Relaxed structures from a DFT study of Ti (P63/mmc)

They can include metastable forms and reference structures, such as a clean host or a free molecule. Learned potentials proposed many of the starting structures, and made any amorphous part.

A crystal (Ti2), relaxed in rev-vdW-DF2:
{"group": "P6_3/mmc", "cell": {"a": 2.916, "c": 4.614}, "sites": [["Ti", "2c", "1/3", "2/3", 0.25]]}

A crystal (Ti2), relaxed in r2SCAN+rVV10:
{"group": "P6_3/mmc", "cell": {"a": 2.928, "c": 4.627}, "sites": [["Ti", "2c", "1/3", "2/3", 0.25]]}

A crystal (Ti2), relaxed in optB88-vdW:
{"group": "P6_3/mmc", "cell": {"a": 2.921, "c": 4.622}, "sites": [["Ti", "2c", "1/3", "2/3", 0.25]]}

A crystal (Ti2), relaxed in RPBE:
{"group": "P6_3/mmc", "cell": {"a": 2.966, "c": 4.696}, "sites": [["Ti", "2c", "1/3", "2/3", 0.25]]}
